Relaxed point defects in Th3SnO7 (P4/nmm)

Each is one defect in a periodic cell, named by the atoms that it adds and removes. Nearby atoms may have rearranged, and its site needn't be the most stable one. Unless it was free, the lattice is the bulk crystal's, which may come from another functional.

Y in place of one Th atom (O70Sn10Th29Y, charge -1), loosely relaxed in r2SCAN+rVV10:
110
Lattice="3.9406 -7.8812 0 7.8812 3.9406 0 0 -3.9406 21.4366" pbc="T T T"
O 5.905 -5.913 0.002
O 3.942 -3.945 0.002
O 7.879 -3.94 0.005
O 11.819 -3.937 0
O 1.967 -1.971 0.004
O 5.921 -1.97 0
O 9.854 -1.967 0.001
O 3.939 -0.011 0.001
O 7.879 0.01 -0.001
O 5.9 1.971 0.001
Y 3.939 -5.909 1.4
Th 7.842 -5.921 1.4
Th 3.945 -2.007 1.401
Th 7.919 -1.963 1.404
Th 7.872 2.009 1.403
O 3.936 -7.877 2.795
O 5.904 -5.914 2.794
O 3.942 -3.947 2.795
O 7.879 -3.943 2.789
O 1.969 -1.971 2.791
O 5.918 -1.972 2.796
O 9.855 -1.967 2.795
O 3.939 -0.011 2.796
O 7.878 0.01 2.795
O 5.898 1.971 2.796
Th 1.982 -3.955 4.163
Th 5.897 -3.959 4.166
Th 9.863 -3.922 4.164
Th 1.951 0.013 4.165
Th 5.91 0 4.186
O 3.938 -7.879 5.598
O 5.905 -5.912 5.596
O 9.854 -5.91 5.59
O 3.938 -3.943 5.596
O 7.88 -3.94 5.59
O 1.968 -1.971 5.589
O 5.903 -1.971 5.59
O 9.853 -1.969 5.596
O 3.938 0.005 5.592
O 7.88 -0.005 5.593
Th 3.939 -5.912 6.98
Th 7.88 -5.908 6.968
Th 3.936 -1.968 6.969
Th 7.877 -1.974 6.968
Th 7.881 1.968 6.969
O 3.94 -7.884 8.395
O 5.91 -5.91 8.392
O 9.85 -5.912 8.387
O 3.937 -3.94 8.393
O 7.879 -3.941 8.392
O 1.968 -1.971 8.389
O 5.908 -1.971 8.387
O 9.848 -1.972 8.391
O 3.938 0.001 8.391
O 7.879 -0.002 8.391
Sn 5.911 -7.881 9.478
Sn 1.966 -3.941 9.477
Sn 5.909 -3.939 9.476
Sn 9.85 -3.943 9.477
Sn 5.909 -0.001 9.474
Sn 3.939 -9.851 11.941
Sn 3.94 -5.911 11.942
Sn 7.88 -5.91 11.943
Sn 3.939 -1.97 11.942
Sn 7.88 -1.969 11.943
O 3.939 -7.881 13.041
O 7.88 -7.881 13.041
O 1.97 -5.911 13.039
O 5.909 -5.91 13.038
O 9.85 -5.911 13.038
O 3.94 -3.94 13.042
O 7.879 -3.94 13.042
O 1.969 -1.969 13.038
O 5.91 -1.97 13.039
O 7.879 0.001 13.041
Th 5.91 -7.879 14.444
Th 1.97 -3.94 14.443
Th 5.91 -3.941 14.447
Th 9.849 -3.941 14.445
Th 5.91 0 14.445
O 3.938 -7.88 15.837
O 7.88 -7.882 15.84
O 1.969 -5.911 15.839
O 5.909 -5.911 15.839
O 9.85 -5.912 15.836
O 3.938 -3.94 15.84
O 7.88 -3.941 15.841
O 1.97 -1.97 15.836
O 5.909 -1.97 15.838
O 7.882 0 15.838
Th 3.939 -9.85 17.25
Th 3.938 -5.908 17.259
Th 7.878 -5.914 17.258
Th 3.943 -1.968 17.261
Th 7.88 -1.972 17.257
O 5.907 -9.852 18.635
O 3.939 -7.883 18.635
O 7.879 -7.881 18.644
O 1.967 -5.91 18.643
O 5.906 -5.911 18.642
O 9.853 -5.911 18.636
O 3.938 -3.936 18.64
O 7.88 -3.945 18.642
O 5.916 -1.969 18.641
O 7.881 0.003 18.636
Th 5.894 -7.899 20.074
Th 9.863 -7.864 20.075
Th 9.87 -3.955 20.075
Th 1.955 -3.925 20.077
Th 5.906 -3.939 20.053

Y in place of one Th atom (O70Sn10Th29Y, charge +1), loosely relaxed in r2SCAN+rVV10:
110
Lattice="3.9406 -7.8812 0 7.8812 3.9406 0 0 -3.9406 21.4366" pbc="T T T"
O 5.907 -5.915 0.002
O 7.877 -3.947 0.005
O 1.966 -1.976 0.003
O 5.904 -1.975 0.006
O 9.845 -1.975 -0.001
O 3.935 -0.003 0.002
O 7.876 -0.007 0.005
O 5.905 1.966 0.004
O 7.877 3.935 -0.002
Th 3.933 -5.917 1.411
Th 7.877 -5.913 1.423
Th 3.932 -1.975 1.421
Th 7.874 -1.98 1.42
Th 7.876 1.964 1.418
O 3.935 -7.885 2.804
O 5.901 -5.917 2.811
O 3.933 -3.949 2.804
O 7.873 -3.946 2.823
O 1.963 -1.976 2.819
O 5.9 -1.977 2.82
O 9.847 -1.977 2.806
O 3.934 -0.002 2.812
O 7.873 -0.011 2.815
O 5.909 1.964 2.815
Th 1.975 -3.962 4.219
Th 5.889 -3.961 4.222
Th 9.857 -3.935 4.219
Th 1.948 0.007 4.221
Th 5.902 -0.004 4.207
O 3.927 -7.89 5.61
O 5.899 -5.92 5.622
O 9.835 -5.92 5.631
O 3.932 -3.944 5.609
O 7.875 -3.946 5.648
O 1.961 -1.977 5.64
O 5.908 -1.974 5.637
O 9.844 -1.975 5.613
O 3.934 -0.014 5.626
O 7.871 -0.001 5.631
Y 3.928 -5.923 6.913
Th 7.843 -5.92 6.985
Th 3.924 -1.997 6.979
Th 7.9 -1.974 6.993
Th 7.875 1.984 6.986
O 3.967 -7.863 8.387
O 5.869 -5.89 8.406
O 9.845 -5.886 8.442
O 3.929 -3.978 8.381
O 9.874 -2.008 8.386
O 3.877 0.005 8.432
O 7.902 -0.019 8.445
O 7.832 -3.946 8.477
O 1.962 -1.985 8.471
O 5.884 -2.01 8.458
Sn 5.852 -7.837 9.447
Sn 5.831 -3.998 9.428
Sn 2.017 -3.999 9.457
Sn 9.907 -3.898 9.473
Sn 5.898 -0.007 9.523
Sn 3.956 -9.839 11.9
Sn 7.872 -5.907 11.903
Sn 3.931 -1.995 11.916
Sn 7.877 -1.979 11.897
Sn 3.963 -5.906 11.965
O 3.955 -7.857 12.985
O 7.873 -7.863 12.985
O 2.035 -5.921 12.981
O 5.87 -5.905 13.014
O 9.867 -5.907 12.991
O 3.938 -3.974 12.995
O 7.878 -3.932 13.034
O 1.989 -1.977 13.028
O 5.865 -1.976 13.007
O 7.886 -0.027 12.997
Th 1.967 -3.946 14.447
Th 9.855 -3.947 14.442
Th 5.908 -0.001 14.431
Th 5.917 -7.886 14.452
Th 5.909 -3.937 14.459
O 3.942 -7.887 15.808
O 7.882 -7.886 15.81
O 1.964 -5.916 15.806
O 5.915 -5.914 15.819
O 9.848 -5.914 15.808
O 3.937 -3.942 15.813
O 7.882 -3.943 15.825
O 1.968 -1.975 15.823
O 5.913 -1.97 15.817
O 7.878 -0.001 15.812
Th 3.936 -9.857 17.247
Th 3.939 -5.915 17.247
Th 7.881 -5.915 17.251
Th 3.941 -1.973 17.251
Th 7.877 -1.971 17.252
O 5.908 -9.855 18.63
O 3.937 -7.884 18.623
O 7.878 -7.886 18.628
O 1.969 -5.915 18.625
O 5.906 -5.915 18.629
O 9.849 -5.914 18.627
O 3.937 -3.945 18.626
O 7.878 -3.944 18.631
O 5.908 -1.975 18.631
O 7.878 -0.002 18.626
Th 5.909 -7.884 20.055
Th 9.848 -7.886 20.055
Th 1.965 -3.946 20.054
Th 5.909 -3.945 20.056
Th 9.844 -3.945 20.054
O 3.936 -7.885 21.433
